Relaxed surfaces of La2Sr6Bi3Sb3 (C2)

Miller indices refer to the conventional cell with roughly a = 14.1 Å, b = 10.0 Å, c = 10.0 Å, beta = 134.9°. A slab's termination, or an adsorbate's site, needn't be the most stable one. Unless it was free, the lattice is the bulk crystal's, which may come from another functional.

A (100) slab with H added as an adsorbate (Bi6HLa4Sb6Sr12, net moment 1 μB), relaxed in r2SCAN with the first 14 atoms held:
29
Lattice="10.0089 0 0 0 10.0282 0 0 0 25.49" pbc="T T F"
Bi 5.932 0.866 6.474
Sr 6.981 4.038 7.145
Sr 9.029 0.215 7.293
Sb 8.287 7.045 7.79
La 5.322 8.079 8.05
Sr 1.378 6.897 8.616
Bi 4.157 4.933 8.733
Sb 2.003 0.019 8.916
La 4.897 1.666 9.355
Sr 1.359 3.088 10.029
Sb 8.131 2.423 10.059
Sr 7.552 5.599 10.763
Sr 8.939 9.287 10.904
Bi 5.673 8.757 11.206
Bi 0.671 6.214 11.738
Sr 3.926 5.694 12.132
Sr 2.532 9.313 12.168
Sb 3.094 2.514 12.752
Sr 6.245 1.838 13.309
La 9.955 3.139 13.504
Sb 7.207 4.946 14.11
Bi 9.291 0 14.307
Sr 6.415 8.06 14.384
La 0.289 6.87 14.846
Sb 3.321 7.653 15.108
Sr 2.549 0.888 15.722
H 4.803 1.942 15.69
Sr 4.343 4.386 15.743
Bi 1.09 4.049 16.432

A (100) slab with S added as an adsorbate (Bi6La4SSb6Sr12), relaxed in r2SCAN with the first 14 atoms held:
29
Lattice="10.0089 0 0 0 10.0282 0 0 0 25.49" pbc="T T F"
Bi 5.932 0.866 6.474
Sr 6.981 4.038 7.145
Sr 9.029 0.215 7.293
Sb 8.287 7.045 7.79
La 5.322 8.079 8.05
Sr 1.378 6.897 8.616
Bi 4.157 4.933 8.733
Sb 2.003 0.019 8.916
La 4.897 1.666 9.355
Sr 1.359 3.088 10.029
Sb 8.131 2.423 10.059
Sr 7.552 5.599 10.763
Sr 8.939 9.287 10.904
Bi 5.673 8.757 11.206
Bi 0.666 6.218 11.727
Sr 3.905 5.727 12.148
Sr 2.539 9.402 12.247
Sr 6.364 1.905 13.001
Sb 3.107 2.557 12.985
La 9.942 3.199 13.487
Bi 9.14 0.02 14.21
Sb 7.176 4.95 14.168
Sr 6.337 8.087 14.413
La 0.228 6.943 14.835
Sb 3.215 7.821 15.138
Sr 3.989 4.655 15.816
Sr 1.95 0.864 16.02
Bi 0.415 4.03 16.593
S 2.656 3.045 17.621
